Relaxed point defects in CaGeO3 (Pnma)

Each is one defect in a periodic cell, named by the atoms that it adds and removes. Nearby atoms may have rearranged, and its site needn't be the most stable one. Unless it was free, the lattice is the bulk crystal's, which may come from another functional.

One interstitial O atom (Ca16Ge16O49, charge -2), loosely relaxed in r2SCAN:
81
Lattice="0 0 10.5217 -5.2855 -7.4486 5.2608 5.2855 -7.4486 5.2608" pbc="T T T"
Ca -0.075 -1.683 2.635
O 1.105 -3.438 3.719
O -1.504 -3.419 4.101
O -0.151 -5.581 4.945
Ca -2.675 -5.321 5.192
Ge -0.017 -3.713 5.228
Ge -5.274 -7.44 5.292
Ca 2.815 -5.611 5.252
Ge -0.002 -0.003 5.269
Ge -0.24 -7.417 5.463
O 0.009 -1.868 5.646
O -2.094 -7.307 5.782
O 1.568 -7.204 6.271
O 1.499 -3.998 6.34
O -4.165 -7.229 6.737
O 4.024 -7.116 6.699
O -1.184 -3.934 6.713
O -0.551 -7.307 7.357
O -2.581 -9.305 7.51
O 2.738 -9.314 7.487
Ge -2.414 -7.397 7.645
Ge 2.58 -7.433 7.837
Ca 0.218 -5.364 7.842
Ge -2.631 -3.711 7.901
Ca -0.17 -1.788 7.945
Ca -0.143 -9.406 8.01
O -2.648 -5.579 8.167
O 2.535 -5.561 8.255
O 1.142 -3.408 8.987
O 1.202 -10.968 9.067
O 1.249 -7.813 9.103
O -4.109 -7.679 9.183
O 3.803 -7.662 9.343
O -1.525 -10.919 9.383
O -1.491 -3.436 9.374
O -1.587 -7.72 9.452
O 0 -13.017 10.147
O -0.02 -5.57 10.087
Ca -2.879 -9.283 10.416
Ge -0.029 -7.435 10.446
Ge -0.036 -11.163 10.527
Ca 2.5 -9.265 10.483
Ca -2.51 -5.672 10.487
Ca 2.816 -5.616 10.543
Ge 0.001 -3.725 10.523
O 0.044 -9.319 10.828
O 0.052 -1.875 10.861
O 1.474 -7.189 11.64
O 1.542 -3.982 11.593
O 1.42 -11.355 11.739
O -3.834 -7.173 11.758
O -1.18 -7.118 11.881
O -1.157 -11.488 11.999
O 4.119 -7.168 12.004
O -1.094 -4.044 12.004
O -2.605 -9.334 12.705
O 2.712 -9.305 12.791
Ge -2.631 -11.153 13.112
Ca -0.038 -9.334 13.12
Ge -2.58 -7.47 13.133
Ge 2.624 -7.432 13.145
Ge -2.58 -3.707 13.095
Ge 2.62 -3.716 13.119
Ca 0.133 -13.062 13.197
Ca 0.124 -5.717 13.183
O -2.633 -5.585 13.478
O 2.556 -5.561 13.483
O 1.168 -10.915 14.332
O -1.217 -7.856 14.278
O -4.067 -7.708 14.35
O 1.227 -7.709 14.277
O -1.484 -10.933 14.617
O 3.858 -7.684 14.607
O -0.053 -13.008 15.488
Ca -2.791 -9.328 15.658
Ca 2.414 -9.211 15.703
Ge -0.004 -11.151 15.803
O 0.014 -9.312 16.182
O 1.517 -11.443 16.927
O -1.127 -11.453 17.299
Ca 0.228 -13.049 18.358

One interstitial O atom (Ca16Ge16O49), loosely relaxed in r2SCAN:
81
Lattice="0 0 10.5217 -5.2855 -7.4486 5.2608 5.2855 -7.4486 5.2608" pbc="T T T"
Ge 2.63 -3.705 2.616
Ca -0.224 -1.865 2.637
O 1.112 -3.44 3.735
O -1.532 -3.447 4.105
O -0.019 -5.579 4.77
Ca -2.596 -5.511 5.198
Ge -0.031 -3.75 5.23
Ge -5.266 -7.435 5.275
Ca 2.844 -5.578 5.272
O -0.014 -1.886 5.648
O -1.421 -7.312 6.014
O 1.447 -7.13 6.362
O 1.488 -4.005 6.365
O -3.848 -7.121 6.507
O 4.102 -7.18 6.735
O -1.183 -4.118 6.71
O -1.087 -7.241 7.404
O 2.67 -9.293 7.514
O -2.623 -9.284 7.577
Ca -0.185 -9.36 7.928
Ge 2.609 -7.439 7.874
Ca 0.273 -5.485 7.868
Ge -2.644 -3.738 7.882
Ca -0.141 -1.822 7.951
Ge -2.788 -7.432 8.081
O 2.61 -5.572 8.231
O -2.835 -5.561 8.357
O 1.14 -10.945 9.01
O 1.097 -7.705 8.993
O 1.147 -3.453 8.995
O -4.263 -7.773 9.073
O -1.519 -10.927 9.382
O 3.732 -7.693 9.397
O -1.468 -3.448 9.354
O -1.652 -7.688 9.597
O -0.034 -13.028 10.151
O -0.031 -5.564 10.156
Ge -0.01 -11.163 10.506
Ca -2.906 -9.382 10.465
Ca 2.443 -9.303 10.465
Ge -0.021 -7.443 10.502
Ge 5.242 -7.449 10.541
Ca 2.83 -5.557 10.537
Ge 0.026 -3.697 10.498
Ca -2.424 -5.572 10.619
O 0.072 -9.313 10.827
O 0.097 -1.841 10.864
O 1.538 -7.192 11.605
O 1.52 -3.972 11.629
O 1.474 -11.411 11.66
O -3.807 -7.186 11.661
O -1.154 -11.424 11.991
O -1.095 -7.151 12.001
O 4.17 -7.148 12.028
O -1.126 -3.931 11.996
O -2.628 -9.318 12.721
O 2.783 -9.325 12.746
Ca 0.206 -5.555 13.024
Ca 0.112 -13.007 13.127
Ge -2.641 -11.147 13.132
Ca -0.169 -9.338 13.103
Ge -2.607 -7.456 13.095
Ge 2.685 -7.451 13.1
O -2.678 -5.578 13.436
O 2.584 -5.581 13.482
O 1.235 -7.782 14.202
O 1.149 -10.85 14.269
O -4.055 -7.679 14.34
O -1.37 -7.814 14.407
O -1.499 -10.888 14.621
O 3.82 -7.7 14.629
O -0.079 -13.016 15.434
Ge 0.116 -7.444 15.577
Ca 2.499 -9.325 15.719
Ge 0.016 -11.143 15.755
Ca -2.733 -9.235 15.764
O 0.111 -9.297 16.125
O 1.51 -11.424 16.899
O -1.133 -11.379 17.271
Ca 0.201 -13.003 18.35
Ge 2.642 -11.16 18.386

One interstitial O atom (Ca16Ge16O49, charge +2), loosely relaxed in r2SCAN:
81
Lattice="0 0 10.5217 -5.2855 -7.4486 5.2608 5.2855 -7.4486 5.2608" pbc="T T T"
Ge 2.638 -3.717 2.639
Ca -0.205 -1.869 2.671
O 1.133 -3.46 3.773
O -1.516 -3.471 4.13
O -0.031 -5.575 4.899
Ca -2.394 -5.505 5.236
Ca 2.677 -5.518 5.243
Ge -0.015 -3.707 5.258
O 0.038 -1.86 5.593
O -4.288 -6.673 6.3
O -3.273 -7.548 6.442
O 1.481 -7.18 6.411
O 1.458 -3.952 6.428
O 4.017 -7.145 6.648
O -1.17 -3.999 6.747
O -1.017 -7.164 6.844
O -2.489 -9.292 7.622
O 2.666 -9.285 7.57
Ge 2.635 -11.149 7.898
Ca -0.101 -9.332 7.915
Ge 2.606 -7.431 7.925
Ca 0.187 -5.511 7.922
Ge 2.625 -3.717 7.886
Ca -0.214 -1.884 7.887
Ge -2.513 -7.433 8.135
O -2.706 -5.601 8.283
O 2.58 -5.573 8.263
O 1.142 -10.934 9.036
O -4.157 -7.698 8.989
O 1.114 -7.68 9.041
O 1.124 -3.452 9.037
O 3.812 -7.672 9.35
O -1.532 -10.837 9.373
O -1.513 -3.445 9.382
O -1.492 -7.72 9.555
O -0.316 -12.99 9.968
O -0.062 -5.561 10.232
Ge -0.032 -11.188 10.499
Ca 2.462 -9.295 10.454
Ge -5.278 -7.455 10.527
Ge -0.02 -3.677 10.528
Ca -2.846 -9.341 10.56
Ge 0.026 -7.445 10.582
Ca 2.821 -5.56 10.589
Ca -2.442 -5.543 10.628
O 0.093 -9.327 10.887
O 0.06 -1.766 10.874
O -3.748 -7.218 11.631
O 1.526 -7.171 11.628
O 1.45 -11.52 11.654
O 1.504 -3.89 11.651
O -1.197 -11.418 11.974
O 4.144 -7.225 12.019
O -1.14 -3.916 12.026
O -1.096 -7.205 12.097
O 2.624 -9.344 12.745
O -2.588 -9.305 12.866
Ge 2.611 -11.185 13.143
Ge 2.595 -7.463 13.104
Ca 0.172 -5.541 13.1
Ca -0.183 -9.318 13.179
Ge -2.648 -7.438 13.166
Ca -0.011 -12.93 13.274
O -2.692 -5.569 13.464
O 2.558 -5.578 13.452
O 1.124 -10.93 14.29
O -4.201 -7.669 14.26
O 1.094 -7.696 14.262
O -1.474 -10.976 14.614
O 3.649 -7.818 14.573
O -1.572 -7.669 14.717
O -0.045 -13.033 15.536
Ge 5.073 -7.415 15.574
Ca -2.801 -9.427 15.682
Ge -0.001 -11.154 15.797
Ca 2.419 -9.344 15.772
Ge -0.02 -7.443 15.755
O 0.026 -9.296 16.114
O 1.504 -11.381 16.922
O -1.152 -11.397 17.273
Ca 0.205 -13.022 18.269

One interstitial O atom (Ca16Ge16O49, charge -1, atomic moments summing to 0.9 μB), loosely relaxed in r2SCAN:
81
Lattice="0 0 10.5217 -5.2855 -7.4486 5.2608 5.2855 -7.4486 5.2608" pbc="T T T"
Ca -0.071 -1.772 2.632
O 1.15 -3.475 3.746
O -1.466 -3.395 4.087
O -0.154 -5.577 4.908
Ge 5.241 -7.433 5.249
Ca 2.826 -5.549 5.239
Ca -2.566 -5.273 5.17
Ge 0.013 -3.707 5.241
Ge -0.019 -7.434 5.316
O 0.058 -1.863 5.635
O -2.675 -7.264 5.975
O 1.564 -7.164 6.277
O 1.501 -3.994 6.373
O 3.939 -7.049 6.633
O -1.164 -3.952 6.726
O -4.42 -7.32 6.812
O -0.716 -7.322 7.061
O -2.573 -9.327 7.528
O 2.742 -9.297 7.488
Ge -2.503 -7.425 7.798
Ge 2.618 -7.422 7.838
Ca 0.217 -5.486 7.838
Ge -2.643 -3.728 7.896
Ca -0.188 -1.829 7.933
Ca -0.135 -9.355 7.953
O -2.698 -5.595 8.218
O 2.554 -5.558 8.275
O 1.22 -7.753 9.041
O 1.133 -3.434 8.992
O 1.226 -10.936 9.058
O -3.992 -7.75 9.171
O 3.868 -7.669 9.309
O -1.481 -10.906 9.37
O -1.483 -7.73 9.419
O -1.508 -3.467 9.366
O 0.008 -13.013 10.133
O -0.046 -5.582 10.123
Ge -0.002 -11.156 10.518
Ca -2.8 -9.304 10.479
Ca 2.517 -9.237 10.463
Ge -5.231 -7.454 10.513
Ge 0.014 -7.439 10.49
Ca -2.47 -5.65 10.528
Ge -0.001 -3.728 10.505
Ca 2.872 -5.588 10.558
O -0.007 -1.885 10.823
O 0.093 -9.308 10.852
O 1.519 -7.169 11.621
O 1.532 -3.98 11.613
O 1.441 -11.392 11.718
O -3.782 -7.178 11.733
O -1.165 -11.428 11.984
O -1.119 -7.187 11.99
O 4.146 -7.182 11.98
O -1.099 -4.023 12.002
O -2.573 -9.316 12.786
O 2.697 -9.303 12.782
Ge -2.638 -11.161 13.139
Ge 2.638 -7.438 13.125
Ca 0.178 -5.617 13.13
Ge -2.585 -3.691 13.094
Ca 0.084 -12.993 13.167
Ca -0.126 -9.31 13.161
Ge -2.601 -7.455 13.184
O -2.63 -5.583 13.471
O 2.589 -5.572 13.468
O 1.157 -10.901 14.296
O -4.129 -7.716 14.313
O 1.167 -7.686 14.265
O -1.353 -7.831 14.539
O -1.474 -10.947 14.631
O 3.809 -7.693 14.585
O 0.001 -13.027 15.462
Ca -2.817 -9.355 15.697
Ca 2.477 -9.258 15.711
Ge 0.034 -11.158 15.788
O 0.099 -9.328 16.145
O 1.54 -11.449 16.916
O -1.105 -11.447 17.278
Ca 0.232 -13.052 18.346
Ge -2.629 -11.166 18.384

One interstitial O atom (Ca16Ge16O49, charge +1, atomic moments summing to 0.9 μB), loosely relaxed in r2SCAN:
81
Lattice="0 0 10.5217 -5.2855 -7.4486 5.2608 5.2855 -7.4486 5.2608" pbc="T T T"
Ca -0.186 -1.797 2.579
O 1.221 -3.342 3.651
O -1.413 -3.393 3.972
O 0.048 -5.585 4.727
Ge 0.168 -3.699 5.04
Ca -2.721 -5.706 5.151
Ge -0.006 -0.017 5.238
Ge 5.252 -7.444 5.258
Ca 2.834 -5.589 5.268
O 0.029 -1.906 5.622
O -1.262 -4.222 6.086
O -3.848 -7.207 6.434
O 1.471 -7.161 6.374
O 1.466 -4.029 6.356
O 4.111 -7.182 6.736
O -1.198 -7.031 6.693
O -1.078 -3.856 7.396
O -2.499 -9.272 7.484
O 2.658 -9.289 7.507
Ca -0.151 -9.333 7.94
Ge -2.651 -7.419 7.881
Ge 2.631 -7.449 7.877
Ca 0.253 -5.686 7.896
Ge 2.604 -3.724 7.879
Ca -0.145 -1.743 7.945
O 2.592 -5.585 8.236
O -2.817 -5.579 8.332
O -4.142 -7.76 9.034
O 1.132 -7.698 9.001
O 1.074 -3.463 8.985
O 1.202 -10.931 9.071
O -1.479 -7.688 9.348
O -1.486 -10.913 9.374
O 3.775 -7.713 9.37
O -1.661 -3.452 9.575
O -0.022 -13.022 10.172
O -0.062 -5.581 10.185
Ge -0.001 -11.162 10.537
Ca -2.778 -9.264 10.464
Ca 2.5 -9.333 10.494
Ge 0.007 -7.456 10.499
Ca 2.825 -5.592 10.543
Ge -0.031 -3.702 10.501
Ca -2.465 -5.586 10.613
O 0.059 -1.839 10.819
O 0.068 -9.311 10.859
O -3.799 -7.219 11.644
O 1.515 -7.2 11.621
O 1.525 -3.955 11.601
O 1.507 -11.438 11.717
O -1.163 -11.419 12.014
O -1.144 -7.233 11.989
O 4.147 -7.225 12.016
O -1.106 -3.957 12.03
O -2.643 -9.315 12.789
O 2.678 -9.324 12.831
Ca 0.203 -5.601 12.976
Ca 0.106 -13.052 13.134
Ge -2.651 -7.447 13.119
Ge 2.623 -7.445 13.137
Ca -0.252 -9.281 13.164
Ge 2.462 -11.158 13.342
O -2.695 -5.576 13.401
O 2.573 -5.569 13.47
O 0.988 -10.839 14.314
O 1.11 -7.719 14.253
O -4.134 -7.623 14.301
O -1.539 -7.697 14.622
O 3.759 -7.668 14.644
O -1.571 -10.917 14.662
O -0.074 -13.037 15.442
Ca -2.847 -9.301 15.73
Ge -0.058 -11.154 15.8
Ca 2.378 -9.225 15.756
Ge -0.044 -7.416 15.755
O -0.024 -9.27 16.156
O 1.473 -11.394 16.909
O -1.121 -11.448 17.288
Ca 0.176 -13.042 18.351
Ge 2.648 -11.153 18.364
Ge -2.605 -11.145 18.354
